Relaxed structures: Im-3m Fe(110) on Fm-3m Rb2Se(110)

8 cells of Fe(110) on 1 of Rb2Se(110), with [001] along [1-10]; the film is strained by −1.0% and −1.0% in the plane and +1.1% along its normal. The learned potential PET-MAD placed the film on the substrate, for up to three pairs of terminations. DFT then relaxed up to 6 Å on each side of the interface, with the rest of the substrate held and the rest of the film rigid, and the same atoms of each slab alone.

The interface (Fe48Rb14Se7), relaxed in r2SCAN+rVV10:
69
Lattice="5.6517 0 0 0 7.9927 0 0 0 43.2" pbc="T T F"
Rb 2.819 1.882 6.541
Rb 2.82 6.105 6.54
Se 5.64 7.99 6.747
Se 2.818 3.995 9.297
Rb 5.649 2.016 9.445
Rb 5.647 5.972 9.45
Se 0 0 12.226
Rb 2.826 1.998 12.226
Rb 2.826 5.994 12.226
Rb 0 1.998 15.052
Se 2.826 3.996 15.052
Rb 0 5.994 15.052
Se 0 0 17.878
Rb 2.826 1.998 17.878
Rb 2.826 5.994 17.878
Se 2.832 4.006 20.597
Rb 0.005 5.963 20.745
Rb 0.006 2.038 20.758
Rb 2.838 2.056 23.47
Rb 2.836 5.986 23.477
Se 0.012 0.064 24.305
Fe 1.518 0.081 26.312
Fe 4.161 0.081 26.312
Fe 0.014 2.065 26.288
Fe 0.013 6.09 26.288
Fe 1.385 4.078 26.394
Fe 4.294 4.077 26.394
Fe 2.839 2.132 26.532
Fe 2.839 6.024 26.537
Fe 0.013 0.084 28.351
Fe 2.839 0.084 28.402
Fe 1.4 2.078 28.422
Fe 4.279 2.078 28.423
Fe 0.014 4.081 28.412
Fe 2.839 4.08 28.424
Fe 1.399 6.083 28.424
Fe 4.28 6.083 28.424
Fe 1.426 0.086 30.433
Fe 4.254 0.086 30.433
Fe 2.84 2.088 30.443
Fe 2.84 6.077 30.444
Fe 0.014 2.078 30.456
Fe 1.419 4.083 30.454
Fe 4.26 4.083 30.454
Fe 0.014 6.087 30.457
Fe 0.014 0.088 32.486
Fe 2.84 0.088 32.486
Fe 1.427 2.086 32.486
Fe 4.253 2.086 32.486
Fe 0.014 4.084 32.486
Fe 2.84 4.084 32.486
Fe 1.427 6.082 32.486
Fe 4.253 6.082 32.486
Fe 1.427 0.088 34.528
Fe 4.253 0.088 34.528
Fe 0.014 2.086 34.528
Fe 2.84 2.086 34.528
Fe 1.427 4.084 34.528
Fe 4.253 4.084 34.528
Fe 0.014 6.082 34.528
Fe 2.84 6.082 34.528
Fe 0.014 0.088 36.569
Fe 2.84 0.088 36.569
Fe 1.427 2.086 36.569
Fe 4.253 2.086 36.569
Fe 0.014 4.084 36.569
Fe 2.84 4.084 36.569
Fe 1.427 6.082 36.569
Fe 4.253 6.082 36.569

The strained slab of Im-3m Fe(110) alone (Fe48), relaxed in r2SCAN+rVV10:
48
Lattice="5.6517 0 0 0 7.9927 0 0 0 24" pbc="T T F"
Fe 1.431 0.109 6.908
Fe 4.256 0.109 6.908
Fe 0.018 2.107 6.908
Fe 2.843 2.107 6.908
Fe 1.431 4.105 6.908
Fe 4.256 4.105 6.908
Fe 0.018 6.104 6.908
Fe 2.843 6.104 6.908
Fe 0.018 0.109 8.93
Fe 2.843 0.109 8.93
Fe 1.43 2.107 8.93
Fe 4.256 2.107 8.93
Fe 0.018 4.106 8.93
Fe 2.843 4.106 8.93
Fe 1.43 6.104 8.93
Fe 4.256 6.104 8.93
Fe 1.43 0.109 10.973
Fe 4.256 0.109 10.973
Fe 0.018 2.107 10.973
Fe 2.843 2.107 10.973
Fe 1.43 4.106 10.973
Fe 4.256 4.106 10.973
Fe 0.018 6.104 10.973
Fe 2.843 6.104 10.973
Fe 0.018 0.109 13.021
Fe 2.843 0.109 13.021
Fe 1.43 2.107 13.021
Fe 4.256 2.107 13.021
Fe 0.018 4.106 13.021
Fe 2.843 4.106 13.021
Fe 1.43 6.104 13.021
Fe 4.256 6.104 13.021
Fe 1.43 0.109 15.062
Fe 4.256 0.109 15.062
Fe 0.018 2.107 15.062
Fe 2.843 2.107 15.062
Fe 1.43 4.106 15.062
Fe 4.256 4.106 15.062
Fe 0.018 6.104 15.062
Fe 2.843 6.104 15.062
Fe 0.018 0.109 17.104
Fe 2.843 0.109 17.104
Fe 1.43 2.107 17.104
Fe 4.256 2.107 17.104
Fe 0.018 4.106 17.104
Fe 2.843 4.106 17.104
Fe 1.43 6.104 17.104
Fe 4.256 6.104 17.104
